Relaxed point defects in BiCuO2 (P21/m)

Each is one defect in a periodic cell, named by the atoms that it adds and removes. Nearby atoms may have rearranged, and its site needn't be the most stable one. Unless it was free, the lattice is the bulk crystal's, which may come from another functional.

Bi in place of one O atom (Bi17Cu16O31, charge +5), loosely relaxed in r2SCAN+rVV10:
64
Lattice="-3.0198 7.1176 5.895 3.0198 7.1176 -5.895 -12.0387 0 0.1238" pbc="T T T"
Cu -0.217 6.217 -4.966
Cu -6.262 6.121 -4.872
Bi -3.211 8.003 -4.348
Bi -9.265 8.007 -4.153
O -4.595 6.153 -4.107
O 1.357 6.234 -4.043
O -4.172 8.008 -1.953
O -4.246 4.448 -1.856
O -4.273 11.563 -1.872
Bi -5.485 6.191 -1.809
Bi -5.498 9.812 -1.821
O -10.262 8.018 -1.656
Bi -5.696 2.652 -1.624
O -10.353 4.454 -1.643
Bi 0.267 6.193 -1.55
Bi 0.256 9.826 -1.557
O -10.37 11.564 -1.648
Bi 0.222 2.726 -1.47
Cu -2.603 8.002 -1.004
Cu -8.669 4.45 -0.931
Cu -2.67 4.521 -0.933
Cu -2.696 11.485 -0.95
Cu -8.688 11.567 -0.933
Bi -8.403 8.021 -0.67
O -6.883 4.42 -0.574
O -6.9 11.592 -0.582
O -6.939 0.888 -0.535
O -0.942 0.892 -0.395
O -0.928 4.559 -0.39
O -0.899 8.006 -0.36
O -0.952 11.458 -0.402
O -5.115 9.585 0.347
O -4.981 2.659 0.405
O -5.099 6.423 0.359
O -4.984 13.348 0.4
O -10.868 6.16 0.631
O -10.883 9.854 0.633
O -11.064 2.717 0.69
O -11.073 13.298 0.686
Cu -3.236 2.666 0.939
Cu -3.376 6.299 0.912
Cu -10.519 8.006 0.898
Cu -3.395 9.724 0.908
Cu -9.268 2.78 1.009
Cu -9.093 6.035 1.023
Cu -9.112 9.982 1.036
Bi -6.129 4.463 1.464
Bi -6.142 11.542 1.455
O -7.434 6.331 1.681
O -7.448 9.676 1.672
O -7.606 2.735 1.783
Bi -12.385 4.433 1.848
Bi -12.397 11.581 1.836
O -1.654 2.664 1.852
O -1.862 6.16 1.91
O -1.879 9.857 1.909
Bi -5.999 8.006 1.954
Bi -12.802 8.013 2.066
O -7.261 8.006 4.025
Bi -8.726 6.245 4.268
O -13.45 8.01 4.298
Bi -2.805 6.18 4.421
Cu -11.76 8.01 5.038
Cu -5.714 8.01 5.008

Bi in place of one O atom (Bi17Cu16O31, charge -1), loosely relaxed in r2SCAN+rVV10:
64
Lattice="-3.0198 7.1176 5.895 3.0198 7.1176 -5.895 -12.0387 0 0.1238" pbc="T T T"
Cu -0.441 6.156 -4.893
Cu -6.421 6.377 -4.756
Bi -9.594 7.976 -4.474
O 1.206 6.082 -4.16
Bi -3.406 8.027 -4.146
O -4.802 6.271 -3.913
Cu -7.269 8.035 -3.078
Bi 0.248 2.679 -1.732
O -10.389 4.381 -1.675
Bi 0.341 6.209 -1.653
O -10.379 11.602 -1.685
O -4.398 4.385 -1.642
O -4.318 8.042 -1.604
Bi 0.38 9.745 -1.646
O -4.394 11.656 -1.632
Bi -5.871 2.713 -1.474
Bi -5.716 6.271 -1.324
Bi -5.728 9.791 -1.318
Bi -9.018 7.96 -1.103
Cu -2.743 4.399 -0.873
Cu -2.729 11.583 -0.881
Cu -8.803 4.459 -0.784
Cu -2.682 8.022 -0.83
Cu -8.803 11.587 -0.77
O -0.964 4.445 -0.477
O -0.945 11.531 -0.494
O -0.918 7.992 -0.418
O -7.123 0.906 -0.326
O -7.064 4.508 -0.27
O -6.715 8.021 -0.169
O -7.07 11.544 -0.245
O -11.173 2.571 0.507
O -11.159 13.41 0.506
O -5.227 2.683 0.606
O -5.225 13.376 0.606
O -11.097 6.172 0.661
O -11.083 9.817 0.663
O -5.042 6.127 0.773
O -5.047 9.915 0.776
Cu -3.465 2.743 1.023
Cu -9.451 2.538 1.127
Cu -3.257 6.15 1.059
Cu -9.325 6.259 1.141
Cu -9.306 9.761 1.127
Cu -3.26 9.857 1.064
Bi -12.321 4.41 1.705
Bi -12.314 11.555 1.694
O -1.812 2.758 1.76
Bi -6.414 4.453 1.812
O -1.608 6.194 1.837
Bi -12.286 7.986 1.755
O -1.606 9.782 1.827
Bi -6.397 11.6 1.826
Bi -6.269 8.024 1.88
O -7.836 2.657 1.968
O -7.719 6.29 2.029
O -7.7 9.767 2.012
O -13.47 7.994 4.143
Bi -2.766 6.177 4.165
O -7.61 8.027 4.25
Bi -8.884 6.221 4.425
Cu -11.881 8.003 5.044
Cu -5.943 8.02 4.969
O -4.137 7.997 5.099

Bi in place of one O atom (Bi17Cu16O31, charge +2, atomic moments summing to 0.8 μB), loosely relaxed in r2SCAN+rVV10:
64
Lattice="-3.0198 7.1176 5.895 3.0198 7.1176 -5.895 -12.0387 0 0.1238" pbc="T T T"
Cu -6.228 6.16 -4.89
Cu -0.242 6.462 -4.748
Bi -9.086 7.938 -4.274
Bi -3.289 7.983 -4.255
O -4.615 6.155 -4.052
O 1.392 6.408 -3.905
O -4.294 4.458 -1.759
O -4.334 7.905 -1.796
O -4.335 11.644 -1.809
Bi 0.318 2.527 -1.711
O -10.372 4.315 -1.745
O -10.201 11.534 -1.68
Bi 0.237 6.01 -1.582
Bi -5.734 6.188 -1.588
Bi -1.78 9.864 -1.573
Bi -5.63 2.656 -1.528
Bi -10.878 9.497 -1.466
Bi -5.688 9.775 -1.545
Cu -8.738 4.354 -0.902
Cu -2.678 4.477 -0.927
Cu -2.788 7.516 -0.874
Cu -8.703 8.321 -0.787
Cu -8.584 11.551 -0.839
Cu -2.885 12.091 -0.761
O -0.866 0.78 -0.506
O -6.977 4.393 -0.455
O -0.891 4.416 -0.519
O -0.983 7.755 -0.453
O -6.96 0.887 -0.427
O -6.912 8 -0.445
O -6.834 11.565 -0.405
O -1.074 11.77 -0.362
O -11.026 2.597 0.484
O -4.979 2.654 0.543
O -10.979 6.21 0.513
O -5.023 6.181 0.5
O -4.969 9.771 0.49
O -4.966 13.385 0.519
O -11.013 13.286 0.564
O -11.05 9.823 0.792
Cu -9.232 6.298 0.936
Cu -3.211 9.725 0.902
Cu -9.266 2.619 0.98
Cu -3.292 6.042 1.044
Cu -3.227 2.599 1.061
Cu -9.273 9.837 1.21
Bi -6.325 4.445 1.619
Bi -6.239 7.991 1.645
Bi -12.225 4.383 1.71
Bi -6.211 11.562 1.684
O -1.55 2.6 1.84
O -1.627 6.065 1.812
O -7.655 6.286 1.813
Bi -12.316 7.92 1.753
O -1.615 9.708 1.803
Bi -12.327 11.542 1.799
O -7.679 2.643 1.868
O -7.578 9.796 1.861
O -13.361 7.911 4.137
O -7.278 7.98 4.13
Bi -2.685 6.11 4.257
Bi -8.73 6.267 4.32
Cu -5.665 7.908 4.972
Cu -11.734 7.97 4.991

Bi in place of one O atom (Bi17Cu16O31, charge +4, atomic moments summing to 0.8 μB), loosely relaxed in r2SCAN+rVV10:
64
Lattice="-3.0198 7.1176 5.895 3.0198 7.1176 -5.895 -12.0387 0 0.1238" pbc="T T T"
Cu -0.216 6.218 -4.957
Cu -6.261 6.14 -4.868
Bi -3.21 7.999 -4.342
Bi -9.264 8.007 -4.162
O -4.594 6.152 -4.095
O 1.365 6.223 -4.042
O -4.186 8.005 -1.929
O -4.252 4.448 -1.824
Bi -5.502 6.187 -1.788
Bi -5.5 9.823 -1.797
O -4.25 11.566 -1.842
O -10.361 4.436 -1.659
O -10.366 8.009 -1.69
O -10.365 11.584 -1.663
Bi -5.702 2.658 -1.618
Bi 0.26 6.184 -1.57
Bi 0.256 9.836 -1.573
Bi 0.227 2.717 -1.489
Cu -2.614 8.012 -0.989
Cu -8.679 4.422 -0.925
Cu -2.674 4.513 -0.909
Bi -8.399 8.027 -0.877
Cu -2.675 11.509 -0.918
Cu -8.679 11.596 -0.938
O -6.889 11.601 -0.562
O -6.947 0.884 -0.518
O -6.889 4.409 -0.549
O -0.948 0.892 -0.395
O -0.927 4.531 -0.386
O -0.904 8.011 -0.37
O -0.932 11.485 -0.388
O -4.978 2.64 0.413
O -5.126 6.423 0.378
O -5.125 9.597 0.368
O -4.979 13.361 0.405
O -10.863 6.164 0.595
O -10.876 9.859 0.598
O -11.068 2.686 0.681
O -11.073 13.327 0.68
Cu -10.46 8.011 0.828
Cu -3.234 2.664 0.946
Cu -3.393 6.31 0.917
Cu -3.396 9.721 0.916
Cu -9.272 2.734 1.02
Cu -9.065 6.054 0.975
Cu -9.083 9.974 0.983
Bi -6.139 4.46 1.49
Bi -6.146 11.54 1.479
O -7.606 2.729 1.796
Bi -12.367 4.439 1.837
O -7.448 6.294 1.785
O -7.46 9.708 1.766
Bi -12.373 11.578 1.838
O -1.645 2.674 1.851
O -1.851 6.168 1.883
O -1.856 9.847 1.89
Bi -12.759 8.008 2.03
Bi -6.06 8.005 1.978
O -7.271 8.008 4.052
Bi -8.719 6.237 4.266
O -13.445 8.007 4.277
Bi -2.794 6.184 4.405
Cu -11.764 8.001 5.039
Cu -5.72 8.014 5.023

Bi in place of one Cu atom (Bi17Cu15O32, charge +2), loosely relaxed in r2SCAN+rVV10:
64
Lattice="-3.0198 7.1176 5.895 3.0198 7.1176 -5.895 -12.0387 0 0.1238" pbc="T T T"
Cu -6.284 6.118 -4.87
Cu -0.25 6.273 -4.935
Bi -3.285 7.984 -4.273
Bi -9.257 8.021 -4.165
O 1.361 6.282 -4.072
O -4.662 6.18 -4.038
O -4.336 7.988 -1.752
O -10.357 4.432 -1.736
O -4.354 4.461 -1.745
O -4.36 11.517 -1.744
O -10.366 11.606 -1.737
Bi -5.689 2.641 -1.578
Bi 0.267 2.679 -1.615
Bi -5.71 6.201 -1.606
Bi 0.285 6.201 -1.616
O -10.233 8.035 -1.608
Bi -5.71 9.772 -1.614
Bi 0.269 9.845 -1.625
Cu -8.698 4.359 -0.964
Cu -2.684 7.998 -0.954
Cu -8.705 11.654 -0.97
Cu -2.725 4.485 -0.937
Cu -2.737 11.522 -0.925
O -0.938 0.901 -0.454
O -0.958 4.5 -0.493
O -0.91 8.015 -0.468
O -0.967 11.548 -0.488
O -6.959 11.574 -0.454
O -6.995 0.871 -0.431
O -6.95 4.404 -0.446
O -7.126 7.987 -0.41
Bi -9.2 8.048 0.23
O -5.027 2.601 0.485
O -5.096 6.275 0.499
O -5.1 9.708 0.49
O -5.03 13.37 0.489
O -11.079 2.711 0.578
O -10.971 6.179 0.561
O -10.994 9.864 0.556
O -11.071 13.332 0.579
Cu -3.328 6.289 0.94
Cu -3.332 9.733 0.933
Cu -3.268 2.614 0.953
Cu -9.313 2.78 1.029
Cu -9.279 5.569 1.128
Cu -9.312 10.52 1.146
Bi -6.247 4.39 1.643
Bi -6.212 7.983 1.616
Bi -6.257 11.568 1.638
Bi -12.386 4.442 1.732
Bi -12.391 11.601 1.734
O -1.656 2.643 1.814
O -1.712 6.259 1.79
Bi -12.46 8.021 1.804
O -1.719 9.778 1.786
O -7.687 2.678 1.856
O -7.654 6.092 1.872
O -7.692 9.888 1.859
O -7.324 7.992 4.067
O -13.398 8.022 4.182
Bi -8.707 6.219 4.317
Bi -2.757 6.248 4.283
Cu -5.72 8.009 4.942
Cu -11.776 8.007 5.028

One Cu vacancy (Bi32Cu31O64, charge -1), relaxed in r2SCAN+rVV10:
127
Lattice="-0.0203 7.1176 11.7282 0.0203 7.1176 -11.7282 -12.0387 7.1176 0.1238" pbc="T T T"
Bi -6.31 11.571 -10.054
Bi -0.322 8.006 -10.005
O -1.405 8.006 -7.798
O -7.368 11.56 -7.598
Bi -2.687 6.263 -7.496
Bi -2.686 9.752 -7.496
Bi -8.731 9.8 -7.381
Bi -8.795 13.385 -7.345
Cu -5.741 8.008 -6.765
Cu -5.746 11.572 -6.761
Cu -11.759 11.533 -6.677
O -3.973 8.008 -6.326
O -3.987 11.608 -6.294
O -9.937 15.127 -6.282
O -9.995 11.559 -6.222
O -2.037 6.246 -5.408
O -2.036 9.77 -5.408
O -8.061 9.784 -5.308
O -8.049 13.307 -5.306
Cu -0.282 6.217 -4.933
Cu -6.292 9.787 -4.869
Cu -0.281 9.799 -4.933
Cu -6.283 13.335 -4.859
Bi -3.279 8.007 -4.268
Bi -3.292 11.561 -4.253
Bi -9.326 11.562 -4.152
Bi -9.328 15.125 -4.246
O -4.666 6.232 -4.038
O -4.666 9.785 -4.038
O -10.699 13.335 -3.977
O -4.665 13.35 -4.007
O -10.698 16.916 -3.977
O -10.692 9.778 -3.946
O -4.363 4.451 -1.754
O -4.369 8.007 -1.754
O -4.363 11.564 -1.754
O -10.386 8.006 -1.656
O -10.391 11.56 -1.686
O -10.391 15.125 -1.685
O -4.351 15.125 -1.739
O -10.39 18.687 -1.686
Bi -5.736 6.229 -1.548
Bi -5.736 9.787 -1.55
Bi -11.756 13.348 -1.504
Bi -5.731 13.347 -1.548
Bi -11.756 16.902 -1.503
Bi -11.77 9.775 -1.437
Cu -2.739 4.455 -0.922
Cu -2.742 8.007 -0.93
Cu -8.761 11.565 -0.86
Cu -2.739 11.561 -0.923
Cu -8.76 15.126 -0.87
Cu -2.733 15.124 -0.89
Cu -8.76 18.684 -0.859
Cu -8.754 8.008 -0.842
O -0.976 4.457 -0.465
O -0.979 8.008 -0.477
O -0.976 11.557 -0.464
O -0.979 0.889 -0.395
O -6.995 4.446 -0.407
O -6.984 8.008 -0.409
O -6.995 11.569 -0.408
O -6.995 15.126 -0.412
O -5.062 6.225 0.518
O -5.062 9.79 0.516
O -5.061 13.346 0.522
O -5.059 16.904 0.522
O -11.081 9.813 0.615
O -11.083 13.35 0.572
O -11.083 16.9 0.572
O -11.081 20.436 0.614
Cu -3.29 2.686 0.959
Cu -9.312 6.224 1.039
Cu -3.296 6.229 0.96
Cu -9.313 9.791 1.039
Cu -3.296 9.786 0.959
Cu -3.292 13.329 0.958
Cu -9.315 13.353 1.018
Cu -9.316 16.898 1.019
Bi -0.281 4.464 1.601
Bi -0.304 8.008 1.595
Bi -0.282 11.551 1.603
Bi -6.318 8.008 1.672
Bi -6.33 11.562 1.674
Bi -6.318 15.126 1.659
O -1.666 2.7 1.801
O -1.674 6.235 1.797
O -1.675 9.781 1.797
O -1.669 13.315 1.801
O -7.683 6.238 1.853
O -7.683 9.779 1.853
O -7.695 13.351 1.858
O -7.695 16.901 1.859
O -1.351 4.461 4.071
O -7.384 8.007 4.136
O -1.363 8.008 4.08
O -7.386 11.574 4.129
O -1.351 11.555 4.071
O -7.387 15.125 4.134
Bi -2.741 6.22 4.285
Bi -2.741 9.796 4.286
Bi -8.751 13.334 4.346
Bi -8.815 9.749 4.383
Cu -5.761 8.008 4.974
Cu -11.779 11.599 5.05
Cu -5.766 11.56 4.967
Cu -11.778 15.125 5.039
O -3.997 8.008 5.437
O -4.008 11.523 5.436
O -10.015 11.574 5.505
O -10.015 15.125 5.502
O -2.055 6.234 6.353
O -8.069 9.827 6.422
O -2.055 9.782 6.353
O -8.081 13.349 6.419
Cu -0.292 6.239 6.816
Cu -0.292 9.776 6.817
Cu -6.303 9.799 6.87
Cu -6.312 13.347 6.859
Bi -3.314 8.008 7.504
Bi -3.312 11.572 7.476
Bi -9.346 11.571 7.576
Bi -9.339 15.125 7.563
O -4.685 9.784 7.722
O -10.713 13.354 7.783
Bi -5.75 9.786 10.18
Bi -11.79 13.355 10.29
